Relaxed crystal structures

Ba2Nb3O9 (P-3m1), relaxed in r2SCAN:
{"group": "P-3m1", "cell": {"a": 5.694, "c": 7.004}, "sites": [["Ba", "2d", "1/3", "2/3", 0.6741], ["Nb", "1b", 0, 0, 0.5], ["Nb", "2d", "1/3", "2/3", 0.16], ["O", "3e", 0.5, 0, 0], ["O", "6i", 0.1695, 0.8305, 0.3391]]}

BaNb3S6 (P-62m), relaxed in r2SCAN:
{"group": "P-62m", "cell": {"a": 5.854, "c": 7.923}, "sites": [["Ba", "1a", 0, 0, 0], ["Nb", "1b", 0, 0, 0.5], ["Nb", "2d", "1/3", "2/3", 0.5], ["S", "6i", 0.3362, 0, 0.305]]}

BaMo3S6 (Amm2), relaxed in r2SCAN:
{"group": "Amm2", "cell": {"a": 7.907, "b": 9.946, "c": 5.737}, "sites": [["Ba", "2a", 0, 0, 0], ["Mo", "2b", 0.5, 0, 0.0064], ["Mo", "4e", 0.5, 0.1769, 0.4772], ["S", "4c", 0.3096, 0, 0.3384], ["S", "8f", 0.3089, 0.1622, 0.8119]]}

BaNb3O6 (P-62m), relaxed in r2SCAN:
{"group": "P-62m", "cell": {"a": 5.099, "c": 6.732}, "sites": [["Ba", "1a", 0, 0, 0], ["Nb", "1b", 0, 0, 0.5], ["Nb", "2d", "1/3", "2/3", 0.5], ["O", "6i", 0.3314, 0, 0.315]]}

BaCaNb2O6 (R32), relaxed in r2SCAN:
{"group": "R32", "cell": {"a": 5.716, "c": 14.002}, "sites": [["Ba", "3a", 0, 0, 0], ["Ca", "3b", 0, 0, 0.5], ["Nb", "6c", 0, 0, 0.25], ["O", "9d", 0.5268, 0, 0], ["O", "9e", 0.4491, 0, 0.5]]}

Ba2TiNb4O9 (P4/mmm), relaxed in r2SCAN:
{"group": "P4/mmm", "cell": {"a": 4.148, "c": 12.19}, "sites": [["Ba", "2g", 0, 0, 0.1569], ["Ti", "1c", 0.5, 0.5, 0], ["Nb", "2e", 0, 0.5, 0.5], ["Nb", "2h", 0.5, 0.5, 0.3318], ["O", "1b", 0, 0, 0.5], ["O", "2f", 0, 0.5, 0], ["O", "2h", 0.5, 0.5, 0.1595], ["O", "4i", 0, 0.5, 0.3267]]}

NaBa2Nb4O12 (P4/mmm), relaxed in r2SCAN:
{"group": "P4/mmm", "cell": {"a": 5.673, "c": 8.018}, "sites": [["Na", "1a", 0, 0, 0], ["Ba", "1c", 0.5, 0.5, 0], ["Ba", "1b", 0, 0, 0.5], ["Nb", "4i", 0, 0.5, 0.2518], ["O", "2f", 0, 0.5, 0], ["O", "2e", 0, 0.5, 0.5], ["O", "8r", 0.2463, 0.2463, 0.2453]]}
